Relaxed point defects in Ba6SrZrB6O18 (R-3)

Each is one defect in a periodic cell, named by the atoms that it adds and removes. Nearby atoms may have rearranged, and its site needn't be the most stable one. Unless it was free, the lattice is the bulk crystal's, which may come from another functional.

Zr in place of one O atom (B12Ba12O35Sr2Zr3, charge -1, atomic moments summing to 0.6 μB), loosely relaxed in r2SCAN:
64
Lattice="6.4908 -3.7474 6.4178 -6.4908 -3.7474 6.4178 0 -7.4949 -6.4178" pbc="T T T"
B -0.227 -5.729 -4.262
O 1.587 -7.831 -2.795
O -1.415 -8.538 -2.739
Zr -0.192 -7.046 -1.75
O 0.344 -9.075 -0.502
O 1.307 -6.214 -0.46
O -1.843 -7.059 -0.411
Ba 3.123 -8.528 -0.343
Ba -2.603 -9.646 -0.189
Ba -0.36 -3.986 0.348
B 0.406 -9.603 0.775
B 1.723 -6.033 0.848
B -2.172 -6.809 0.907
O 1.46 -10.444 1.123
O -5.73 -9.771 1.282
O 1.903 -4.737 1.312
O 4.608 -11.772 1.38
O -3.357 -7.322 1.402
O 1.277 -1.55 1.574
O -0.606 -9.347 1.681
O 5.12 -8.71 1.718
O 1.992 -7.11 1.661
O -1.335 -6.054 1.704
O -3.225 -11.455 1.898
O -1.848 -2.8 2.141
B -4.461 -11.893 2.328
B -1.686 -1.457 2.369
Ba -0.706 -11.631 2.932
Ba 3.63 -5.589 3.022
Ba -3.3 -4.9 3.079
Sr 0.007 -7.493 3.204
Ba 3.032 -10.406 3.3
Ba -3.995 -8.896 3.487
Zr 5.214 -8.131 3.742
Ba 0.562 -3.028 3.742
B -6.048 -6.368 3.929
B 1.624 -13.461 4.053
B 4.434 -2.94 4.077
O 1.626 -12.178 4.534
O 3.216 -3.429 4.502
O -4.853 -6.45 4.71
O 5.69 -6.168 4.71
O 0.681 -5.544 4.69
O 1.327 -9.013 4.761
O -1.874 -7.887 4.787
O -4.509 -3.283 4.818
O -1.239 -13.475 4.894
O 3.34 -7.714 5.055
O -1.732 -10.267 5.156
O -1.458 -4.543 5.179
B 2.152 -8.253 5.532
B -0.388 -5.318 5.541
B -1.62 -8.972 5.583
Sr -6.431 -4.031 6.155
Ba -3.126 -6.316 6.681
Ba 2.54 -5.334 6.663
Ba 0.59 -10.933 6.753
O -0.321 -5.832 6.846
O -1.272 -8.729 6.942
O 1.769 -7.996 6.869
Zr 0.07 -7.557 8.049
O 1.297 -6.171 9.108
O 0.473 -9.091 9.246
O -1.654 -6.92 9.159

Zr in place of one Ba atom (B12Ba11O36Sr2Zr3, charge +2), loosely relaxed in r2SCAN:
64
Lattice="6.4908 -3.7474 6.4178 -6.4908 -3.7474 6.4178 0 -7.4949 -6.4178" pbc="T T T"
O -1.186 -8.723 -2.721
O 1.742 -7.964 -2.708
O -0.384 -5.763 -2.623
Zr 0.083 -7.54 -1.54
O 4.629 -10.227 -1.414
O 0.52 -9.269 -0.466
O -1.658 -7.057 -0.467
O 1.345 -6.42 -0.256
Ba -2.503 -9.777 -0.244
Ba -0.61 -4.176 -0.247
Ba 3.319 -8.432 -0.046
B 0.55 -9.684 0.891
B -2.073 -6.838 0.869
B 1.776 -5.795 0.923
O 1.633 -4.476 1.109
O -3.238 -7.409 1.308
O 1.686 -10.293 1.354
O -6.258 -9.173 1.511
O 4.582 -11.63 1.588
O -1.298 -6.012 1.641
O 1.291 -1.404 1.553
O -0.55 -9.447 1.664
O -3.251 -11.273 1.89
O 2.372 -6.612 1.914
O -1.655 -2.759 1.886
B -4.396 -11.875 2.343
B -1.562 -1.475 2.347
O 4.809 -8.025 2.428
B 5.9 -8.919 2.552
Ba -0.766 -11.704 3.028
Ba -3.23 -4.776 2.959
Sr -0.058 -7.491 3.176
Ba -3.95 -8.974 3.401
Zr 3.84 -6.388 3.353
Ba 0.672 -3.376 3.385
Ba 3.259 -10.365 3.562
B 4.285 -3.455 3.918
O 3.321 -4.476 3.963
B 1.598 -13.521 4.096
O 5.615 -5.926 4.315
O -5.08 -6.643 4.506
O 1.612 -12.233 4.576
O 1.364 -8.888 4.676
O -1.953 -7.936 4.711
O 0.628 -5.663 4.736
O 3.195 -7.383 4.943
O -4.598 -3.357 4.886
O -1.691 -10.297 5.149
O -1.503 -4.591 5.071
B -1.608 -8.98 5.532
B 2.036 -8.035 5.467
B -0.442 -5.331 5.521
Sr -0.011 -14.911 6.464
Ba -3.223 -6.312 6.597
Ba 0.77 -10.697 6.658
Ba 2.523 -5.133 6.693
O -1.183 -8.673 6.838
O 1.766 -7.837 6.8
O -0.4 -5.718 6.884
Zr 0.006 -7.444 7.98
O 0.643 -9.164 9.002
O -1.641 -6.936 9.094
O 1.289 -6.238 9.151
B 0.435 -9.752 10.24

Zr in place of one Ba atom (B12Ba11O36Sr2Zr3, charge +1, atomic moments summing to 0.7 μB), loosely relaxed in r2SCAN:
64
Lattice="6.4908 -3.7474 6.4178 -6.4908 -3.7474 6.4178 0 -7.4949 -6.4178" pbc="T T T"
O -1.198 -8.741 -2.705
O 1.747 -7.986 -2.73
O -0.383 -5.802 -2.669
Zr 0.087 -7.541 -1.559
O 4.624 -10.216 -1.44
O 0.541 -9.254 -0.461
O -1.629 -7.071 -0.444
O 1.357 -6.374 -0.359
Ba -0.636 -4.18 -0.263
Ba -2.503 -9.765 -0.248
Ba 3.32 -8.431 -0.063
B 0.562 -9.676 0.894
B -2.061 -6.844 0.887
B 1.77 -5.806 0.865
O 1.641 -4.486 1.091
O -3.255 -7.386 1.291
O 1.692 -10.296 1.354
O -6.286 -9.2 1.46
O 1.305 -1.411 1.526
O 4.578 -11.658 1.597
O -0.539 -9.434 1.667
O -1.286 -6.042 1.679
O 2.305 -6.672 1.816
O -3.253 -11.26 1.874
O -1.661 -2.787 1.92
B -4.392 -11.879 2.321
O 4.759 -8.1 2.408
B -1.575 -1.498 2.365
B 5.869 -8.957 2.504
Ba -0.768 -11.708 3.01
Ba -3.256 -4.805 2.961
Sr 0.067 -7.476 3.184
Zr 3.803 -6.384 3.317
Ba -3.976 -8.967 3.393
Ba 0.676 -3.387 3.37
Ba 3.269 -10.353 3.566
O 3.284 -4.446 3.941
B 4.255 -3.444 3.892
B 1.587 -13.506 4.107
O -5.059 -6.649 4.494
O 5.656 -5.83 4.545
O 1.603 -12.219 4.59
O -1.942 -7.925 4.637
O 1.457 -8.866 4.725
O 0.605 -5.624 4.754
O -4.595 -3.343 4.892
O -1.678 -10.281 5.122
O 3.351 -7.433 5.137
O -1.533 -4.576 5.095
B -1.594 -8.954 5.472
B 2.159 -8.044 5.544
B -0.461 -5.305 5.547
Sr 6.432 -3.756 6.399
Ba -3.215 -6.336 6.578
Ba 0.748 -10.681 6.674
Ba 2.547 -5.176 6.667
O -1.162 -8.624 6.767
O 1.762 -7.854 6.867
O -0.412 -5.694 6.905
Zr -0.011 -7.455 7.997
O 0.564 -9.137 9.071
O -1.688 -6.885 9.063
O 1.26 -6.219 9.169
B 0.395 -9.713 10.338

Zr in place of one Sr atom (B12Ba12O36SrZr3, charge +2), loosely relaxed in r2SCAN:
64
Lattice="6.4908 -3.7474 6.4178 -6.4908 -3.7474 6.4178 0 -7.4949 -6.4178" pbc="T T T"
O -1.281 -8.643 -2.86
O 1.635 -8.031 -2.86
O -0.353 -5.815 -2.861
Zr -0.001 -7.499 -1.642
O 0.432 -9.207 -0.524
O -1.695 -7.015 -0.523
O 1.265 -6.268 -0.524
Ba -2.543 -9.732 -0.264
Ba 3.212 -8.586 -0.27
Ba -0.659 -4.169 -0.269
B 0.477 -9.659 0.826
B -2.111 -6.828 0.827
B 1.634 -6.001 0.826
O 4.867 -11.69 1.284
O 1.56 -10.381 1.263
O -6.068 -9.613 1.281
O -3.279 -7.403 1.262
O 1.72 -4.702 1.262
O 1.2 -1.181 1.283
O -0.609 -9.395 1.62
O 1.947 -7.074 1.619
O -1.34 -6.019 1.621
O -3.225 -11.335 1.866
O 4.939 -8.369 1.865
O -1.716 -2.782 1.865
B -4.443 -11.811 2.224
B 5.96 -9.186 2.223
B -1.517 -1.489 2.224
Ba -0.674 -11.63 2.958
Ba 3.922 -6.006 2.957
Ba -3.251 -4.845 2.961
Sr 0.001 -7.497 3.2
Ba 3.244 -10.145 3.442
Ba -3.919 -8.981 3.441
Ba 0.673 -3.359 3.441
B 1.516 -13.501 4.168
B -5.96 -5.806 4.17
B 4.442 -3.18 4.169
O 1.715 -12.208 4.526
O -4.939 -6.623 4.527
O 3.223 -3.657 4.527
O 1.34 -8.972 4.774
O -1.947 -7.919 4.775
O 0.608 -5.597 4.776
O -1.201 -13.811 5.109
O -1.721 -10.291 5.13
O 3.28 -7.587 5.131
O 6.068 -5.379 5.111
O -1.562 -4.611 5.13
O -4.868 -3.3 5.108
B -1.634 -8.993 5.567
B 2.112 -8.163 5.566
B -0.479 -5.332 5.568
Ba 0.661 -10.817 6.654
Ba -3.211 -6.407 6.657
Ba 2.545 -5.26 6.652
O -1.264 -8.726 6.917
O 1.697 -7.975 6.916
O -0.434 -5.785 6.918
Zr -0.001 -7.496 8.035
O 0.352 -9.177 9.253
O -1.636 -6.959 9.253
O 1.28 -6.347 9.252
Zr 0.001 -7.498 12.82

Zr in place of one B atom (B11Ba12O36Sr2Zr3, charge +1), loosely relaxed in r2SCAN:
64
Lattice="6.4908 -3.7474 6.4178 -6.4908 -3.7474 6.4178 0 -7.4949 -6.4178" pbc="T T T"
Zr -0.624 -6.119 -4.3
O -1.216 -8.27 -2.957
O 1.576 -7.909 -2.748
O -0.259 -5.642 -2.425
Zr -0.016 -7.459 -1.424
O 0.351 -9.257 -0.454
O -1.767 -7.048 -0.418
O 1.315 -6.306 -0.365
Ba 3.16 -8.59 -0.338
Ba -0.636 -4.163 -0.18
Ba -2.691 -9.726 -0.039
B 0.443 -9.678 0.905
B -2.128 -6.806 0.931
B 1.625 -6.074 0.994
O 4.79 -11.494 1.246
O -5.469 -9.599 1.184
O 1.535 -10.407 1.296
O -3.293 -7.331 1.409
O 1.736 -4.778 1.428
O 1.235 -1.436 1.532
O -0.604 -9.376 1.728
O 4.833 -8.328 1.663
O -1.299 -6.005 1.674
O 1.88 -7.176 1.762
O -1.765 -2.58 1.922
O -3.202 -11.501 1.998
B -1.541 -1.288 2.197
B -4.449 -11.926 2.357
Ba 3.917 -6.017 2.928
Ba -0.706 -11.684 3
Ba -3.252 -4.832 2.986
Sr -0.065 -7.463 3.278
Ba 3.012 -10.022 3.515
Ba -3.908 -8.974 3.528
Ba 0.6 -3.304 3.487
B 1.713 -13.385 3.971
B -6.004 -6.008 3.986
B 4.387 -3.098 4.104
O 1.737 -12.103 4.443
O 3.163 -3.578 4.479
O -4.893 -6.561 4.559
O 5.824 -5.818 4.712
O -4.374 -3.219 4.714
O -1.96 -7.88 4.821
O 0.589 -5.571 4.796
O -1.292 -13.597 4.926
O 1.213 -8.919 4.873
O -1.76 -10.26 5.128
O 3.253 -7.658 5.097
O -1.565 -4.551 5.172
B -1.637 -8.975 5.582
B 2.078 -8.136 5.608
B -0.504 -5.304 5.585
Sr -6.224 -3.993 5.968
Ba 2.545 -5.212 6.62
Ba 0.633 -10.851 6.683
Ba -3.191 -6.439 6.755
O -1.241 -8.736 6.918
O 1.755 -7.898 6.95
O -0.474 -5.805 6.909
Zr 0.015 -7.486 8.023
O 0.517 -9.25 9.096
O 1.25 -6.166 9.092
O -1.647 -7.075 9.203

B in place of one O atom (B13Ba12O35Sr2Zr2, charge +1), loosely relaxed in r2SCAN:
64
Lattice="6.4908 -3.7474 6.4178 -6.4908 -3.7474 6.4178 0 -7.4949 -6.4178" pbc="T T T"
B 0.784 -7.481 -3.933
O 2.044 -7.607 -2.694
O -1.59 -8.798 -2.623
O -0.71 -5.651 -2.61
Zr -0.062 -7.534 -1.684
O 0.462 -9.243 -0.599
O -1.769 -7.049 -0.485
O 1.176 -6.227 -0.518
Ba -2.555 -9.762 -0.253
Ba 3.2 -8.528 -0.267
Ba -0.79 -4.25 -0.257
B 0.485 -9.663 0.766
B 1.584 -5.953 0.802
B -2.143 -6.884 0.863
O 1.557 -10.382 1.219
O 1.667 -4.645 1.236
O -3.31 -7.476 1.31
O 4.468 -11.648 1.589
O -0.591 -9.363 1.558
O 1.943 -7.013 1.603
O 5.164 -8.383 1.713
O -1.384 -6.081 1.677
O -2.947 -11.758 1.818
O -5.911 -9.861 1.891
O -1.605 -2.752 1.876
B -4.13 -11.688 2.368
B -1.692 -1.476 2.397
B 5.932 -9.182 2.467
Ba 3.945 -6.002 2.941
Ba -0.539 -11.602 2.986
Ba -3.248 -4.772 2.999
Sr 0.049 -7.511 3.155
Ba 0.589 -3.399 3.444
Ba 3.165 -10.245 3.486
Ba -3.836 -8.752 3.597
B 4.343 -3.062 4.004
B -6 -5.898 4.105
B 1.584 -13.549 4.151
O 3.17 -3.624 4.426
O 1.656 -12.259 4.605
O -4.904 -6.566 4.589
O 0.609 -5.623 4.712
O -1.378 -13.495 4.806
O 1.233 -9.021 4.808
O -1.812 -7.835 4.828
O 5.863 -5.675 4.868
O 3.177 -7.612 5.029
O -4.659 -3.39 4.953
O -1.691 -10.229 5.084
O -1.541 -4.635 5.131
B 2.051 -8.194 5.539
B -0.461 -5.376 5.532
B -1.539 -8.963 5.571
Sr 6.263 -3.767 6.285
Ba 2.535 -5.261 6.6
Ba 0.689 -10.864 6.705
Ba -3.156 -6.433 6.685
O -1.209 -8.771 6.929
O 1.733 -8.004 6.909
O -0.379 -5.836 6.87
Zr 0.041 -7.501 8.035
O -1.682 -7.067 9.12
O 0.478 -9.223 9.178
O 1.294 -6.288 9.2

B in place of one O atom (B13Ba12O35Sr2Zr2, charge +3), loosely relaxed in r2SCAN:
64
Lattice="6.4908 -3.7474 6.4178 -6.4908 -3.7474 6.4178 0 -7.4949 -6.4178" pbc="T T T"
O -0.702 -8.002 -4.84
B 0.506 -7.346 -4.622
O -0.447 -5.903 -2.783
O -1.242 -8.797 -2.693
O 1.741 -8.094 -2.631
Zr -0.004 -7.54 -1.45
O -1.723 -7.076 -0.455
O 1.232 -6.23 -0.47
O 0.469 -9.241 -0.439
Ba -0.771 -4.241 -0.256
Ba -2.486 -9.812 -0.208
Ba 3.194 -8.444 -0.199
B 0.536 -9.678 0.918
B -2.135 -6.902 0.905
B 1.572 -5.925 0.89
O 1.641 -10.38 1.322
O -3.299 -7.49 1.316
O 1.633 -4.611 1.274
O -6.056 -9.729 1.451
O -0.55 -9.401 1.696
O 1.869 -6.986 1.689
O -1.351 -6.096 1.677
O -1.779 -2.643 1.788
O -3.296 -11.607 1.868
O 5.014 -8.315 1.892
B -4.506 -11.659 2.433
B 5.911 -9.165 2.357
B -1.291 -1.563 2.386
Ba -0.648 -11.663 2.961
Ba 3.896 -6.001 2.971
Ba -3.257 -4.867 2.964
Sr 0.003 -7.517 3.251
Ba 3.191 -10.139 3.539
Ba -3.824 -8.94 3.533
Ba 0.697 -3.5 3.562
B 1.734 -13.464 4.017
B -5.984 -6.053 3.995
B 4.221 -3.035 3.982
O 1.76 -12.188 4.491
O -4.888 -6.708 4.468
O 3.164 -3.725 4.493
O -1.564 -13.372 4.745
O 1.287 -9.022 4.817
O -1.922 -7.843 4.837
O 5.881 -5.835 4.773
O -4.421 -3.307 4.805
O 0.674 -5.676 4.852
O -1.752 -10.232 5.077
O 3.248 -7.658 5.093
O -1.483 -4.632 5.092
B -1.617 -8.966 5.571
B 2.08 -8.186 5.566
B -0.454 -5.385 5.586
Ba 0.674 -10.84 6.653
Ba -3.209 -6.411 6.663
Ba 2.552 -5.299 6.691
O -1.242 -8.775 6.917
O 1.701 -7.952 6.905
O -0.477 -5.81 6.929
Zr -0.004 -7.521 8.012
O 0.494 -9.242 9.125
O -1.736 -7.087 9.139
O 1.251 -6.256 9.149
Sr -0.109 -7.458 12.003

B in place of one O atom (B13Ba12O35Sr2Zr2, charge +5), loosely relaxed in r2SCAN:
64
Lattice="6.4908 -3.7474 6.4178 -6.4908 -3.7474 6.4178 0 -7.4949 -6.4178" pbc="T T T"
B -1.504 -8.653 -4.132
O -0.562 -5.899 -3.118
O -1.549 -8.606 -2.773
O 1.425 -7.951 -2.725
Zr -0.25 -7.463 -1.558
O 0.178 -9.18 -0.502
O 1.046 -6.266 -0.475
Ba 2.736 -8.527 -0.422
O -1.863 -6.877 -0.397
Ba -0.778 -4.116 -0.334
Ba -2.555 -9.79 -0.08
B 0.385 -9.614 0.852
B 1.473 -6.027 0.882
B -1.983 -6.732 1.03
O 1.526 -10.315 1.153
O 1.675 -4.74 1.288
O -1.573 -2.243 1.517
O 5.064 -11.101 1.579
O 1.793 -7.135 1.632
O 1.564 -1.533 1.579
O -0.598 -9.353 1.736
O -2.942 -7.465 1.679
O -1.21 -5.823 1.688
B 5.699 -9.928 2.012
O -3.271 -11.134 2.205
B -4.385 -11.878 2.455
Ba -0.689 -11.557 2.971
Ba 3.634 -5.811 3.044
Ba -3.131 -4.538 3.065
Sr -0.199 -7.51 3.315
Ba 0.542 -3.352 3.354
Ba 2.936 -10.069 3.48
Ba -4.101 -8.906 3.572
B -5.919 -5.915 3.977
B 1.608 -13.352 4.134
B 4.455 -2.992 4.225
O 5.821 -5.715 4.523
O 1.571 -12.062 4.592
O 3.253 -3.416 4.609
O -4.918 -6.516 4.703
O 0.662 -5.569 4.801
O -1.929 -9.041 4.876
O 1.208 -8.852 4.886
O -4.576 -3.177 4.927
O 3.22 -7.534 5.014
O -1.23 -13.461 5.219
O -1.555 -4.684 5.179
B 2.067 -8.013 5.557
B -0.442 -5.363 5.589
O -1.182 -11.144 5.804
B -1.41 -9.608 5.95
B -0.914 -12.465 6.109
Sr -6.222 -4.304 6.219
Ba -3.134 -6.65 6.666
Ba 2.519 -5.148 6.676
Ba 1.342 -10.591 6.879
O 1.803 -7.813 6.937
O -0.438 -5.916 6.9
O -1.1 -9.045 7.148
O -0.429 -12.774 7.394
Zr 0.127 -7.458 8.129
O 0.85 -9.155 9.127
O 1.333 -6.123 9.18
O -1.468 -6.91 9.419

B in place of one O atom (B13Ba12O35Sr2Zr2, charge -3), loosely relaxed in r2SCAN:
64
Lattice="6.4908 -3.7474 6.4178 -6.4908 -3.7474 6.4178 0 -7.4949 -6.4178" pbc="T T T"
O -1.37 -8.65 -2.721
O 1.707 -7.966 -2.747
B -0.385 -5.344 -2.702
Zr -0.074 -7.206 -1.696
O 0.381 -9.411 -0.538
Ba 3.097 -8.559 -0.38
O -1.76 -6.989 -0.386
O 1.355 -6.34 -0.327
Ba -2.553 -9.618 -0.239
Ba -0.54 -4.121 -0.123
Sr 6.42 -11.134 0.04
B 0.442 -9.717 0.803
B -2.124 -6.75 0.926
B 1.712 -6.045 0.988
O 1.507 -10.443 1.304
O -5.69 -9.292 1.304
O 5.032 -8.471 1.329
O -3.33 -7.225 1.388
O 1.769 -4.738 1.405
O 4.492 -11.73 1.484
O 1.274 -1.441 1.538
O -0.602 -9.353 1.648
O -1.293 -6.005 1.738
O 2.036 -7.11 1.808
O -3.189 -11.437 1.889
O -1.835 -2.809 2.035
B 6.13 -8.956 2.096
B -4.402 -11.911 2.343
B -1.722 -1.487 2.384
Ba -0.666 -11.618 2.947
Ba 4.255 -6.326 2.958
Ba -3.26 -4.846 3.033
Sr 0.013 -7.489 3.203
Ba 3.353 -10.065 3.324
Ba -4.032 -8.94 3.419
Ba 0.606 -3.245 3.506
B 4.342 -3.136 4.034
B 1.622 -13.436 4.053
B -5.943 -5.841 4.175
O 1.73 -12.126 4.432
O 3.168 -3.653 4.502
O -4.812 -6.443 4.637
O 1.379 -8.906 4.719
O -1.371 -13.524 4.764
O -1.923 -7.839 4.785
O 0.502 -5.582 4.763
O 5.945 -5.565 4.946
O -4.574 -3.244 4.865
O -1.694 -10.225 5.028
O 3.255 -7.473 5.182
O -1.631 -4.573 5.222
B -1.615 -8.952 5.513
B 2.119 -8.116 5.553
B -0.549 -5.318 5.593
Ba 0.704 -10.779 6.557
Ba 2.507 -5.244 6.61
Ba -3.221 -6.436 6.761
O -1.22 -8.747 6.866
O 1.672 -7.981 6.895
O -0.463 -5.797 6.927
Zr 0 -7.525 8.045
O -1.731 -7.162 9.13
O 1.223 -6.231 9.138
O 0.497 -9.149 9.228

B in place of one O atom (B13Ba12O35Sr2Zr2, charge +2, atomic moments summing to 0.6 μB), loosely relaxed in r2SCAN:
64
Lattice="6.4908 -3.7474 6.4178 -6.4908 -3.7474 6.4178 0 -7.4949 -6.4178" pbc="T T T"
O -0.87 -7.933 -4.718
B 0.403 -7.319 -4.351
B 1.916 -7.963 -3.859
O -0.596 -5.707 -2.672
O -1.264 -8.936 -2.643
O 1.882 -8.53 -2.591
Zr 0.095 -7.57 -1.645
O 1.326 -6.281 -0.58
O -1.63 -7.102 -0.515
O 0.46 -9.233 -0.429
Ba -0.729 -4.268 -0.313
Ba -2.447 -9.785 -0.243
Ba 3.179 -8.527 -0.198
B -2.073 -6.897 0.816
B 1.619 -5.943 0.785
B 0.517 -9.668 0.911
O -3.274 -7.441 1.218
O 1.67 -4.62 1.155
O 1.62 -10.375 1.345
O -6.107 -9.688 1.589
O 1.884 -6.972 1.637
O -1.314 -6.092 1.626
O -0.571 -9.411 1.708
O -1.788 -2.658 1.758
O -3.411 -11.397 1.919
O 4.993 -8.232 1.87
B 5.867 -9.067 2.427
B -1.348 -1.583 2.416
Ba -3.244 -4.865 2.895
Ba -0.707 -11.674 2.968
Ba 3.916 -6.003 2.973
Sr 0.016 -7.517 3.203
Ba -3.805 -8.911 3.439
Ba 0.732 -3.521 3.518
Ba 3.187 -10.169 3.566
B 1.707 -13.475 4.012
B -5.966 -5.998 3.995
B 4.28 -3.096 4.032
O -4.859 -6.663 4.433
O 1.71 -12.205 4.51
O 3.23 -3.803 4.535
O -1.472 -13.468 4.803
O 1.277 -9.012 4.81
O -1.922 -7.832 4.813
O 5.926 -5.761 4.8
O -4.405 -3.321 4.768
O 0.675 -5.701 4.856
O -1.762 -10.224 5.071
O 3.235 -7.646 5.091
O -1.486 -4.656 5.054
B -1.631 -8.953 5.556
B 2.064 -8.172 5.561
B -0.46 -5.395 5.571
Ba -3.23 -6.346 6.647
Ba 0.646 -10.844 6.661
Ba 2.562 -5.286 6.707
O -1.254 -8.75 6.901
O 1.677 -7.934 6.896
O -0.502 -5.795 6.924
Zr -0.022 -7.509 8.013
O 0.471 -9.232 9.105
O -1.76 -7.05 9.131
O 1.242 -6.244 9.131
Sr 0.008 -7.466 12.258

B in place of one O atom (B13Ba12O35Sr2Zr2, charge +4, atomic moments summing to 0.5 μB), loosely relaxed in r2SCAN:
64
Lattice="6.4908 -3.7474 6.4178 -6.4908 -3.7474 6.4178 0 -7.4949 -6.4178" pbc="T T T"
B -1.517 -8.649 -4.12
O -0.483 -5.966 -3.148
O -1.483 -8.624 -2.747
O 1.571 -7.99 -2.674
Zr -0.167 -7.415 -1.625
O 0.203 -9.178 -0.5
O 1.099 -6.249 -0.465
O -1.799 -6.869 -0.412
Ba 2.767 -8.583 -0.276
Ba -0.737 -4.075 -0.312
Ba -2.555 -9.734 -0.157
B 0.331 -9.612 0.854
B 1.483 -6.006 0.901
B -1.956 -6.719 1.003
O 1.429 -10.358 1.223
O 1.706 -4.722 1.307
O 4.965 -11.138 1.587
O -2.952 -7.419 1.642
O -1.618 -2.285 1.575
O 1.537 -1.559 1.613
O -0.67 -9.316 1.712
O 1.755 -7.105 1.679
O -1.186 -5.821 1.683
B 5.455 -9.79 1.985
O -3.283 -11.137 2.087
B -4.357 -11.897 2.451
Ba -0.709 -11.546 2.955
Ba -3.148 -4.559 3.019
Ba 3.692 -5.871 3.054
Sr -0.182 -7.505 3.312
Ba 0.565 -3.332 3.404
Ba 2.992 -10.072 3.535
Ba -4.105 -8.943 3.516
B -5.925 -5.885 4.018
B 1.583 -13.376 4.134
B 4.427 -2.998 4.201
O 1.551 -12.099 4.621
O 5.849 -5.64 4.621
O 3.249 -3.453 4.625
O -4.918 -6.56 4.664
O -1.907 -9.07 4.835
O 0.668 -5.579 4.818
O 1.218 -8.836 4.898
O -4.561 -3.217 4.891
O -1.25 -13.429 5.129
O 3.237 -7.525 5.062
O -1.553 -4.686 5.145
B 2.072 -8.004 5.581
B -0.448 -5.365 5.581
O -1.171 -11.154 5.816
B -1.41 -9.631 5.924
B -0.865 -12.488 6.068
Sr -6.229 -4.18 6.31
Ba -3.171 -6.611 6.655
Ba 2.55 -5.139 6.697
Ba 1.318 -10.587 6.912
O -0.47 -5.915 6.891
O 1.785 -7.804 6.957
O -1.116 -9.04 7.117
O -0.273 -12.912 7.255
Zr 0.094 -7.453 8.129
O 0.786 -9.138 9.147
O 1.28 -6.119 9.182
O -1.538 -6.92 9.37

B in place of one O atom (B13Ba12O35Sr2Zr2, charge -2, atomic moments summing to 0.5 μB), loosely relaxed in r2SCAN:
64
Lattice="6.4908 -3.7474 6.4178 -6.4908 -3.7474 6.4178 0 -7.4949 -6.4178" pbc="T T T"
O -1.357 -8.69 -2.699
O 1.663 -7.929 -2.746
B -0.463 -5.408 -2.713
Zr -0.077 -7.3 -1.641
O 0.378 -9.325 -0.523
Ba 3.128 -8.546 -0.372
O -1.735 -7.038 -0.378
O 1.352 -6.303 -0.369
Ba -2.567 -9.656 -0.218
Ba -0.524 -4.091 -0.097
Sr 6.439 -11.164 0.033
B 0.448 -9.693 0.812
B -2.113 -6.778 0.936
B 1.706 -6.046 0.961
O 1.519 -10.437 1.265
O -5.752 -9.281 1.34
O 5.007 -8.339 1.392
O -3.313 -7.266 1.39
O 1.804 -4.749 1.401
O 4.519 -11.736 1.508
O 1.275 -1.46 1.553
O -0.597 -9.365 1.661
O -1.295 -6.004 1.725
O 2 -7.129 1.762
O -3.217 -11.406 1.909
O -1.802 -2.824 2.029
B 6.079 -8.92 2.094
B -4.421 -11.903 2.348
B -1.698 -1.506 2.393
Ba -0.668 -11.634 2.939
Ba 4.144 -6.18 2.95
Ba -3.258 -4.843 3.034
Sr 0.011 -7.499 3.209
Ba 3.32 -10.098 3.304
Ba -4.04 -8.913 3.442
Ba 0.616 -3.267 3.524
B 4.363 -3.121 4.043
B 1.63 -13.449 4.052
B -5.967 -5.85 4.152
O 1.738 -12.138 4.428
O 3.187 -3.66 4.485
O -4.844 -6.468 4.622
O 1.399 -8.905 4.712
O -1.358 -13.522 4.797
O -1.949 -7.837 4.763
O 0.533 -5.597 4.767
O 5.921 -5.574 4.923
O -4.576 -3.258 4.872
O -1.705 -10.218 5.019
O 3.3 -7.502 5.178
O -1.599 -4.573 5.212
B -1.626 -8.943 5.501
B 2.147 -8.123 5.547
B -0.522 -5.324 5.59
Ba 0.693 -10.764 6.547
Ba 2.54 -5.255 6.623
O -1.222 -8.724 6.847
Ba -3.204 -6.419 6.755
O 1.695 -7.982 6.887
O -0.446 -5.793 6.926
Zr 0.014 -7.524 8.029
O -1.703 -7.116 9.133
O 1.247 -6.247 9.135
O 0.478 -9.176 9.204

B in place of one Zr atom (B13Ba12O36Sr2Zr, charge -1), loosely relaxed in r2SCAN:
64
Lattice="6.4908 -3.7474 6.4178 -6.4908 -3.7474 6.4178 0 -7.4949 -6.4178" pbc="T T T"
B 1.884 -8.302 -3.959
O -0.482 -5.181 -2.832
O -0.991 -8.789 -2.614
O 1.367 -8.185 -2.588
B 0.202 -8.584 -1.958
O 0.303 -9.079 -0.685
O -2.172 -6.79 -0.453
O 1.686 -6.102 -0.461
Ba 3.16 -8.437 -0.365
Ba -0.599 -4.435 -0.344
Ba -2.616 -9.522 -0.222
Sr 6.449 -11.207 0.013
B 0.451 -9.65 0.661
O 1.548 -10.376 0.933
B -2.262 -6.738 0.916
B 1.805 -6.013 0.891
O -0.592 -9.435 1.498
O -5.871 -9.342 1.487
O 1.903 -4.757 1.479
O 4.949 -8.299 1.553
O -3.312 -7.388 1.552
O 1.15 -1.548 1.604
O 4.645 -11.698 1.711
O 1.914 -7.141 1.697
O -1.343 -6.014 1.684
O -1.719 -2.828 2.103
O -3.398 -11.489 2.225
B 6.017 -8.879 2.216
B -1.496 -1.541 2.429
Ba -0.687 -11.698 2.912
Ba 4.024 -6.107 2.97
Sr -0.066 -7.606 3.148
Ba -3.285 -4.914 3.093
Ba 0.597 -3.734 3.351
Ba 3.492 -10.034 3.496
Ba -4.153 -9.052 3.554
B 1.649 -13.485 4.046
B 4.344 -3.137 4.058
B -6.041 -5.895 4.181
O 1.781 -12.166 4.394
O 3.171 -3.71 4.47
O -4.926 -6.544 4.626
O 1.382 -8.939 4.692
O -1.381 -13.555 4.84
O -1.998 -7.882 4.764
O 0.551 -5.801 4.855
O -4.565 -3.268 4.912
O -1.585 -10.244 4.991
O 5.845 -5.656 4.96
O 3.274 -7.524 5.147
O -1.507 -4.578 5.193
B -1.609 -8.971 5.492
B 2.114 -8.139 5.527
B -0.502 -5.4 5.637
Ba 0.73 -10.796 6.566
Ba -3.247 -6.462 6.746
Ba 2.652 -5.301 6.683
O -1.224 -8.753 6.847
O 1.685 -8.012 6.879
O -0.497 -5.806 6.987
Zr 0.003 -7.565 8.028
O -1.701 -7.096 9.148
O 1.269 -6.308 9.143
O 0.407 -9.214 9.236
